Relaxed structures from a DFT study of interstitial O near the interface of SiO2 on Si3N4

They can include metastable forms and reference structures, such as a clean host or a free molecule. Learned potentials proposed many of the starting structures, and made any amorphous part.

A periodic cell (H22N162O151Si194, charge -2), relaxed in HSE06:
529
Lattice="11.3 11.3 0 -11.3 11.3 0 0.0291 0.0511 25.4063" pbc="T T T"
O -5.013 10.144 0.14
O 6.289 10.15 0.147
Si -4.444 8.626 0.251
Si 6.853 8.63 0.251
Si -8.099 9.715 0.299
Si 3.201 9.727 0.301
O -0.816 10.59 0.316
O 10.485 10.596 0.333
O -2.337 5.931 0.383
N 1.78 6.476 0.359
N -0.595 7.869 0.436
O -2.32 17.217 0.363
N 1.769 17.768 0.355
N -0.603 19.175 0.449
Si -1.684 2.26 0.696
Si -1.683 13.558 0.695
O 4.988 5.93 0.803
N -7.122 8.365 0.821
N 4.18 8.373 0.82
O 4.978 17.225 0.81
O -0.229 2.948 0.939
N 1.662 9.267 0.875
O -0.232 14.25 0.943
N 1.66 20.563 0.873
Si 1.144 2.03 1.061
N -7.54 11.138 1.075
N 3.762 11.145 1.083
Si 1.139 13.328 1.067
Si -5.186 16.103 1.089
Si 6.109 16.101 1.103
N -3.01 3.106 1.309
Si 3.465 3.844 1.34
Si -5.81 10.914 1.279
Si 5.492 10.916 1.287
N -3.013 14.402 1.3
Si 3.462 15.136 1.341
Si -1.31 6.627 1.419
Si -1.316 17.922 1.418
N -5.05 12.342 1.615
N 6.254 12.343 1.627
O 2.54 2.556 1.69
O 2.538 13.848 1.693
N -6.225 14.821 1.734
N 5.071 14.818 1.742
N -4.688 7.969 1.837
N 6.612 7.971 1.839
N -2.055 12.173 1.82
N 9.248 12.179 1.833
Si -0.696 11.131 1.875
Si 10.606 11.14 1.89
N -0.116 5.517 2.012
Si 1.506 6.143 1.98
N -0.122 16.813 2.011
Si 1.499 17.436 1.976
Si -3.542 12.901 2.075
Si 7.761 12.906 2.085
N 0.666 0.891 2.216
N 0.658 12.185 2.214
N 2.698 4.974 2.348
N 2.69 16.266 2.342
N -4.207 5.286 2.446
Si -6.282 8.423 2.38
Si 5.017 8.424 2.383
N -4.204 16.586 2.437
Si 1.287 9.197 2.572
Si 1.287 20.497 2.571
Si -5.798 13.459 2.723
Si 5.503 13.458 2.733
Si -3.279 3.9 2.821
N -0.336 9.775 2.843
N -6.113 10.065 2.797
N 5.186 10.065 2.803
Si -3.283 15.196 2.811
N -2.168 7.119 2.904
H -1.047 9.06 2.942
Si -7.564 11.026 2.876
Si 3.735 11.024 2.881
N -2.171 18.412 2.906
H -1.043 20.364 2.946
N -0.331 21.079 2.853
Si -3.922 6.928 2.962
Si -3.926 18.227 2.965
N 1.456 7.551 3.089
N 1.453 18.848 3.08
N -4.241 13.845 3.412
N 7.06 13.85 3.421
Si -0.337 4.628 3.469
H 3.597 6.91 3.483
N -8.933 10.188 3.504
N 2.363 10.19 3.505
Si -0.344 15.922 3.466
H 3.595 18.207 3.472
N -7.012 12.571 3.625
N 4.286 12.568 3.629
N 0.858 3.432 3.746
N -6.916 7.493 3.69
N 4.389 7.495 3.697
N 0.85 14.724 3.742
N -1.832 15.152 3.748
Si 0.694 1.7 3.828
N -1.823 3.855 3.755
Si 0.686 12.991 3.829
Si 2.362 4.247 3.858
Si 2.354 15.538 3.851
H -1.578 1.9 4.114
H -1.589 13.189 4.113
N -0.851 1.282 4.438
N -0.859 12.576 4.44
Si -1.666 6.723 4.539
Si -1.668 18.019 4.542
N -0.159 6.005 4.65
N -4.501 7.385 4.58
N 6.802 7.382 4.587
N -0.161 17.299 4.646
N 2.395 5.673 4.74
Si 1.326 6.926 4.742
N 2.393 16.967 4.728
Si 1.323 18.22 4.727
N -9.353 12.443 4.894
N 1.939 12.438 4.896
N 3.412 3.53 4.998
N 3.406 14.823 4.99
N -2.889 5.561 5.108
Si -9.424 10.719 5.094
Si 1.873 10.712 5.099
Si -7.792 13.165 5.103
Si 3.502 13.159 5.102
N -2.887 16.86 5.119
Si -6.082 7.205 5.162
Si 5.221 7.212 5.174
H -3.908 13.764 5.209
H 7.418 13.763 5.206
Si -2.283 4.036 5.476
Si -2.296 15.326 5.466
N 0.301 10.402 5.66
N 0.31 21.715 5.662
N -2.063 7.782 5.842
Si -1.04 11.601 5.773
Si 10.266 11.61 5.773
N -2.056 19.079 5.847
Si -3.541 6.855 5.921
Si -3.539 18.154 5.933
Si 3.287 4.994 5.973
N 4.847 5.669 6.032
N -3.26 14.014 5.963
N 8.062 14.014 5.964
Si 3.287 16.288 5.957
N 4.848 16.962 6.014
N 1.838 7.697 6.231
N -8.247 10.139 6.229
N 3.06 10.132 6.222
N 1.837 18.997 6.209
N -2.409 10.679 6.259
N 8.904 10.683 6.261
H -0.496 5.053 6.406
H -5.768 10.665 6.41
H 5.543 10.672 6.386
H -0.476 16.302 6.377
N -6.263 8.273 6.55
N 5.046 8.278 6.564
N -1.161 4.344 6.686
N -7.135 12.831 6.671
N 4.167 12.827 6.665
N -1.148 15.599 6.657
Si -7.968 8.522 6.798
Si 3.338 8.519 6.818
Si -2.038 9.085 6.89
Si 4.273 11.122 6.948
Si -2.026 20.39 6.889
Si -7.038 11.129 6.963
N -0.58 0.858 7.302
N -0.593 12.142 7.307
N 2.263 5.172 7.377
N -4.324 6.558 7.392
Si 0.324 10.621 7.37
N 2.258 16.467 7.359
Si 5.774 16.569 7.43
N -4.32 17.858 7.405
Si 0.338 21.944 7.372
Si -5.533 16.58 7.453
Si -3.852 13.79 7.556
Si 7.462 13.788 7.554
N 6.055 14.844 7.636
N -3.642 9.163 7.721
N 7.673 9.163 7.72
Si -3.349 10.897 7.734
Si 7.96 10.897 7.737
N -5.255 14.848 7.651
Si 1.811 18.087 7.737
Si 1.816 6.792 7.769
Si -5.003 8.136 7.851
Si 6.306 8.14 7.873
N -0.584 9.274 7.937
N -4.529 12.171 7.903
N 6.778 12.171 7.897
N -0.557 20.585 7.933
N -9.68 11.515 8.122
N 1.616 11.495 8.094
Si -6.641 13.847 8.081
Si 4.67 13.841 8.068
Si -1.058 15.078 8.245
N 0.572 3.167 8.274
Si -1.061 3.807 8.27
N 3.159 7.682 8.341
N 0.579 14.446 8.256
N 3.148 18.982 8.32
Si 0.52 1.502 8.401
Si 0.526 12.78 8.393
N -2.38 2.714 8.504
N -2.388 14.003 8.506
Si 1.945 4.075 8.645
Si 1.948 15.358 8.619
N -7.105 10.841 8.685
N 4.199 10.833 8.668
N 4.889 16.843 8.846
N 4.888 5.551 8.874
N 0.55 6.943 8.944
N -8.052 14.385 8.865
N 3.268 14.4 8.852
N 0.561 18.245 8.924
N -2.452 11.153 9.17
N 8.863 11.156 9.165
Si -5.659 11.668 9.225
Si 5.645 11.659 9.222
Si 0.192 8.597 9.298
Si 0.221 19.902 9.283
Si -8.728 10.977 9.422
Si 2.568 10.951 9.393
Si 4.279 18.312 9.443
Si 4.294 7.029 9.486
N -5.711 8.152 9.459
N 5.61 8.162 9.476
N -1.089 4.86 9.62
Si -1.899 12.738 9.573
Si 9.398 12.745 9.571
N -1.086 16.145 9.582
H -6.043 16.286 9.63
H 5.249 16.275 9.603
N -6.222 13.156 9.691
N 5.08 13.152 9.677
N 1.641 9.541 9.81
N 1.671 20.849 9.838
N -0.22 1.252 9.949
N -0.222 12.548 9.945
H -1.927 16.115 10.137
N 1.704 16.133 10.146
H -1.886 4.742 10.229
N 1.719 4.856 10.169
Si 0.24 5.745 10.24
Si 0.237 17.034 10.193
N -4.854 10.646 10.283
N 6.455 10.648 10.275
Si -7.745 13.612 10.41
Si 3.554 13.589 10.386
N -8.903 12.302 10.648
N 2.381 12.31 10.574
Si -3.265 11.166 10.669
Si 8.034 11.171 10.662
Si -5.469 9.146 10.843
N -0.431 8.682 10.896
Si 5.834 9.162 10.878
N -0.411 19.973 10.869
N -2.835 12.851 10.985
N 8.427 12.869 10.955
N 3.851 17.792 11.034
H -2.518 18.339 11.025
N 3.886 6.529 11.082
H -2.526 7.049 11.089
Si 0.669 12.122 11.325
Si 2.922 16.31 11.343
Si 0.64 0.854 11.36
Si 2.946 5.058 11.363
Si 1.168 9.179 11.435
Si 1.157 20.503 11.441
N -7.592 14.805 11.672
N 3.663 14.759 11.683
Si -1.336 7.526 11.807
N -0.152 17.539 11.821
Si -1.342 18.832 11.755
N -0.164 6.224 11.88
O -4.297 8.731 11.917
O 7.029 8.758 11.934
N -6.869 9.189 11.906
N 4.447 9.236 11.908
N -10.341 10.665 12.246
N -2.622 10.714 12.211
N 1.103 10.675 12.198
N 8.701 10.74 12.197
Si -7.566 7.647 12.313
N 1.962 7.912 12.256
Si 3.721 7.731 12.365
N 2.006 19.291 12.358
Si -2.19 12.407 12.49
Si 9.081 12.449 12.461
N -0.524 1.562 12.556
N -0.471 12.747 12.602
O 2.224 5.37 12.79
O 2.201 16.69 12.761
O -5.731 16.134 12.95
O 5.508 16.083 12.937
Si 1.132 17.901 12.917
Si 1.159 6.586 12.965
Si -3.899 9.926 12.99
Si 7.411 9.97 13.003
N -5.239 11.063 13.011
N 6.09 11.07 13.062
Si 4.51 14.803 13.243
Si -6.735 14.863 13.219
Si -6.726 10.268 13.313
O 3.52 11.674 13.282
N -1.657 19.447 13.312
N -1.706 8.124 13.371
Si 4.494 10.297 13.418
O -8.072 11.157 13.511
O -5.797 13.589 13.471
H -1.152 20.315 13.455
Si 2.117 10.862 13.565
O 8.085 12.938 13.648
O 5.521 13.633 13.62
H -1.045 8.83 13.676
O -3.233 12.903 13.652
N -6.702 7.09 13.762
N 4.619 7.162 13.807
Si -9.625 10.728 13.792
Si -5.361 5.984 13.928
Si 5.957 6.058 13.947
O -3.915 6.768 13.905
O 2.865 9.516 13.943
Si -4.779 12.452 13.912
Si 6.546 12.453 13.949
O -3.865 18.107 13.917
O 1.391 2.779 13.993
Si 0.113 1.813 14.102
Si 0.165 12.85 14.174
O 1.03 14.204 14.334
O 0.948 6.854 14.549
Si -2.942 7.943 14.542
O 0.846 18.161 14.503
Si -2.868 19.277 14.515
N -3.778 9.454 14.635
N 7.67 9.501 14.644
O 1.132 11.613 14.598
O -10.552 11.713 14.639
O -7.639 14.949 14.588
O 3.505 14.954 14.551
O 1.598 20.671 14.623
N -6.493 9.58 14.902
N 4.98 9.675 15.005
O -0.984 2.284 15.154
O -1.067 12.794 15.191
Si 2.325 3.034 15.318
Si -6.823 7.952 15.257
Si 4.514 8.069 15.301
O -5.137 16.523 15.336
O 6.102 16.495 15.342
O -4.929 11.863 15.432
Si 2.193 14.534 15.424
O 6.516 11.905 15.49
Si 1.525 19.304 15.453
Si -5.043 10.226 15.616
Si 6.427 10.267 15.657
O 3.031 18.916 15.88
Si 1.587 7.231 16.024
O 3.131 7.698 15.998
O -2.31 7.808 16.009
O -2.157 19.094 15.956
O -8.677 12.888 16.084
O -5.705 7.444 16.341
O 5.701 7.489 16.328
O 2.416 13.178 16.317
O 1.416 3.825 16.362
O 1.546 15.688 16.417
Si -5.027 6.005 16.729
O 0.817 8.514 16.674
Si -1.09 13.175 16.746
Si -4.955 17.348 16.709
Si -0.973 2.162 16.775
O -0.915 5.802 16.768
O 0.782 19.585 16.849
O -0.877 14.742 16.938
O -0.716 17.215 16.891
O 1.506 6.047 17.058
O 0.163 1.089 17.206
Si -2.06 6.779 17.238
O -5.148 10.029 17.236
O -2.558 12.804 17.237
O 8.86 12.915 17.181
Si -1.985 18.143 17.24
Si 0.358 4.826 17.317
O 6.362 10.035 17.28
Si -9.549 12.196 17.3
Si 0.157 15.92 17.265
O -3.441 17.421 17.315
O -3.557 6.13 17.372
O -0.74 3.539 17.482
O -9.332 10.574 17.506
Si 1.718 12.263 17.494
O 0.116 12.44 17.51
O 1.968 10.663 17.585
O -5.779 16.503 17.777
O 5.43 16.459 17.779
Si 1.183 9.306 18.033
Si 1.203 20.565 18.081
O -6.559 14.135 18.37
O 4.758 14.119 18.424
Si 8.07 13.167 18.547
Si -5.468 10.804 18.628
Si 5.948 10.837 18.621
O -8.991 12.947 18.629
Si -3.33 13.112 18.603
O -3.992 14.589 18.624
O 7.341 14.622 18.594
O -1.683 7.515 18.661
O -0.25 9.714 18.697
O 4.473 11.498 18.744
Si -5.465 15.268 18.742
O -1.662 18.851 18.68
O -0.203 21.017 18.75
O -6.914 11.502 18.773
O -4.469 12.031 18.785
O 6.919 12.089 18.756
O 2.355 12.927 18.824
Si 5.861 15.254 18.752
O 0.431 15.989 18.847
O 0.417 4.989 18.962
O 2.022 8.401 19.136
Si -7.456 13 19.095
O 2.083 19.678 19.15
Si 3.926 12.959 19.172
Si -1.339 8.846 19.519
Si -1.315 20.172 19.564
O -2.748 9.592 19.788
O 8.586 9.619 19.825
O -2.26 12.843 19.776
O 9.099 12.866 19.756
O -5.277 9.842 19.93
O 6.074 9.901 19.951
O 3.805 6.593 20.187
O -5.56 15.96 20.195
O 5.785 15.959 20.203
O 3.808 17.834 20.197
Si 2.444 7.475 20.418
Si 0.691 16.134 20.425
Si 2.449 18.711 20.41
Si 0.666 4.967 20.504
O -7.409 13.458 20.645
O 4.01 13.409 20.727
O 1.853 15.063 20.749
O 1.236 17.651 20.703
O 1.775 3.815 20.785
O 1.28 6.441 20.903
Si -3.944 9.839 20.857
Si 7.387 9.879 20.891
O -0.702 8.759 21.031
Si 4.804 5.65 21.063
Si 4.832 16.917 21.079
O -0.679 20.059 21.068
Si -2.357 12.282 21.286
Si 8.984 12.323 21.268
O -0.667 15.776 21.289
O -0.681 4.586 21.392
Si 3.101 3.272 21.502
O -3.657 11.313 21.522
O 7.688 11.353 21.54
Si 3.162 14.524 21.525
O -1.084 11.36 21.64
O 10.252 11.383 21.637
O 2.818 8.463 21.676
O 2.767 19.657 21.702
O 3.962 4.577 21.946
O -5.556 6.565 21.992
O 5.749 6.578 21.975
O -4.048 8.706 22.016
O 7.262 8.733 22.035
O 3.996 15.844 21.966
Si -0.482 9.946 22.132
O -2.368 13.676 22.118
O 8.951 13.713 22.101
Si -0.464 21.273 22.15
O -10.184 10.257 22.395
O 1.088 10.263 22.394
Si -1.27 3.56 22.514
Si -1.276 14.825 22.486
O -8.626 13.777 22.826
O 2.671 13.755 22.835
Si -4.51 7.401 22.879
Si 6.784 7.416 22.873
Si 2.163 9.19 22.947
O -0.027 2.679 23.039
O -0.023 13.972 23.027
Si 2.153 20.453 22.955
O -3.246 6.461 23.282
O -3.248 17.777 23.272
O -1.192 9.436 23.494
O -1.18 20.77 23.509
Si 1.409 2.941 23.683
Si 1.407 14.236 23.685
O -1.978 15.64 23.703
O -1.985 4.316 23.766
O 1.441 4.617 23.774
O 1.26 8.132 23.793
O 1.446 15.915 23.755
O 1.229 19.418 23.798
O 3.661 6.552 24.024
O -8.095 9.761 24.049
O 3.659 17.845 24.028
O 3.2 9.803 24.055
N -5.199 7.781 24.405
N 6.099 7.789 24.403
Si -2.991 16.668 24.436
Si -2.996 5.362 24.46
Si 2.527 5.508 24.593
Si 2.524 16.802 24.595
H -1.781 13.132 24.729
H 9.51 13.12 24.737
O 1.513 1.888 24.917
O 1.501 13.189 24.92
O -4.405 4.762 25.042
O -4.394 16.062 25.028
Si -6.606 7.164 25.148
Si 4.693 7.17 25.145
Si -1.355 9.266 25.084
Si -1.357 20.578 25.096
O 3.35 4.249 25.2
O 3.339 15.538 25.2
Si 1.06 7.989 25.383
O -2.873 8.894 25.369
O 8.425 8.896 25.365
Si 1.048 19.284 25.391
